Relaxed point defects in Ni5Ge2 (P63cm)

Each is one defect in a periodic cell, named by the atoms that it adds and removes. Nearby atoms may have rearranged, and its site needn't be the most stable one. Unless it was free, the lattice is the bulk crystal's, which may come from another functional.

One interstitial Ar atom (ArGe36Ni90), relaxed in r2SCAN with the lattice free:
127
Lattice="-10.1519 -5.8612 0 10.1519 -5.8612 0 0 0 12.3554" pbc="T T T"
Ni -3.351 -5.861 0.027
Ni 3.378 -5.858 0.027
Ni 0.01 -0.032 0.027
Ge 1.02 -9.806 0.891
Ge -2.238 -7.795 0.898
Ge 4.561 -7.707 0.891
Ge -5.544 -5.961 0.891
Ge 1.159 -5.863 0.93
Ge 7.931 -5.89 0.898
Ge -2.246 -3.937 0.93
Ge 4.496 -3.927 0.898
Ge 1.124 -1.951 0.93
Ni -6.756 -3.917 1.302
Ni 6.78 -3.917 1.685
Ni 0.012 -7.815 1.798
Ni 0.012 -3.917 1.827
Ni -3.363 -1.968 1.798
Ni 3.388 -1.968 1.798
Ni 2.499 -7.536 2.147
Ni -1.504 -5.859 2.149
Ni -8.248 -5.815 2.147
Ni -4.365 -4.26 2.147
Ni 2.453 -4.26 2.149
Ni -0.911 -1.632 2.149
Ni -0.969 -10.126 2.159
Ni -4.272 -7.523 2.159
Ni 5.278 -5.824 2.159
Ni 1.152 -9.552 3.302
Ni -2.09 -8.036 3.294
Ni 4.714 -7.947 3.302
Ni -5.829 -5.973 3.302
Ni 0.916 -5.898 3.325
Ni 7.648 -5.898 3.294
Ni -2.155 -3.709 3.325
Ni 4.631 -3.678 3.294
Ni 1.276 -2.144 3.325
Ge -3.371 -5.861 3.658
Ge 3.388 -5.875 3.658
Ge -6.756 -3.917 3.711
Ge 0.02 -0.015 3.658
Ge 6.78 -3.917 4.208
Ge 0.012 -3.917 4.29
Ge 0.016 -7.81 4.357
Ge -3.361 -1.973 4.357
Ge 3.382 -1.967 4.357
Ni -1.116 -9.967 4.669
Ni 2.434 -7.772 4.66
Ni -4.336 -7.731 4.669
Ni -1.269 -5.872 4.661
Ni -8.012 -5.754 4.66
Ni 5.49 -5.776 4.669
Ni -4.537 -4.087 4.66
Ni 2.346 -4.049 4.661
Ni -1.04 -1.829 4.661
Ni 0.965 -9.43 5.912
Ni -2.017 -7.989 5.885
Ni 4.913 -7.846 5.912
Ni -5.841 -6.196 5.912
Ni 7.653 -5.985 5.885
Ni 0.896 -5.732 5.897
Ni -2.001 -3.775 5.897
Ni 4.553 -3.638 5.885
Ni 1.142 -2.244 5.897
Ni -6.756 -3.917 5.992
Ni -3.335 -5.895 6.115
Ni 3.399 -5.826 6.115
Ni -0.027 -0.029 6.115
Ge 2.123 -7.64 6.958
Ge -7.971 -6.089 6.958
Ge -4.267 -3.884 6.958
Ge -1.203 -9.819 7.072
Ge -4.421 -7.88 7.072
Ge -1.108 -5.918 7.086
Ge 5.661 -5.775 7.072
Ge 2.306 -3.887 7.086
Ge -1.161 -1.946 7.086
Ni 0.012 -3.917 7.905
Ni 0.049 -7.917 8.054
Ni 6.682 -7.81 8.054
Ni -6.693 -7.746 8.054
Ni 6.78 -3.917 8.069
Ni 0.765 -10.456 8.187
Ni 4.125 -7.16 8.187
Ni -4.852 -5.857 8.187
Ni -2.412 -7.504 8.328
Ni 8.27 -5.885 8.328
Ni 1.544 -5.842 8.345
Ni -2.42 -4.281 8.345
Ni 4.331 -4.223 8.328
Ni 0.913 -1.628 8.345
Ar -6.756 -3.917 8.416
Ni -1.235 -9.588 9.514
Ni -4.604 -8.023 9.514
Ni -0.831 -5.897 9.485
Ni 5.877 -5.862 9.514
Ni 2.149 -3.658 9.485
Ni -1.281 -2.196 9.485
Ni 2.131 -7.92 9.615
Ni -7.732 -5.942 9.615
Ni -4.514 -3.75 9.615
Ge -3.309 -5.888 9.911
Ge 3.38 -5.808 9.911
Ge -0.034 -0.055 9.911
Ge 0.012 -3.917 10.445
Ge 0.002 -7.833 10.559
Ge 6.78 -3.917 10.556
Ge -3.374 -1.95 10.559
Ge 3.409 -1.968 10.559
Ni 1.056 -9.937 10.838
Ni 4.429 -7.673 10.838
Ni -5.448 -5.864 10.838
Ni -2.324 -7.71 10.874
Ni 8.048 -5.858 10.874
Ni 1.292 -5.802 10.908
Ni -2.26 -4.082 10.908
Ni 4.466 -4.044 10.874
Ni 1.005 -1.866 10.908
Ge -6.756 -3.917 11.206
Ni -1.248 -9.585 12.094
Ni -4.601 -8.036 12.094
Ni 2.001 -7.98 12.125
Ni -7.615 -6.024 12.125
Ni -0.866 -5.97 12.093
Ni 5.886 -5.853 12.094
Ni 2.229 -3.652 12.093
Ni -4.501 -3.608 12.125
Ni -1.326 -2.13 12.093
